Relaxed crystal structures

CuGaSeS (I212121), relaxed in r2SCAN+rVV10:
{"group": "I2_12_12_1", "cell": {"a": 5.413, "b": 5.456, "c": 10.773}, "sites": [["Cu", "4c", 0, 0.25, 0.1099], ["Ga", "4c", 0, 0.25, 0.6217], ["Se", "4a", 0.7602, 0, 0.25], ["S", "4b", 0.25, 0.9953, 0]]}

CuInTeS (I212121), relaxed in r2SCAN+rVV10:
{"group": "I2_12_12_1", "cell": {"a": 5.834, "b": 5.889, "c": 11.711}, "sites": [["Cu", "4c", 0, 0.25, 0.1512], ["In", "4c", 0, 0.25, 0.6344], ["Te", "4b", 0.25, 0.4557, 0], ["S", "4a", 0.2295, 0, 0.25]]}
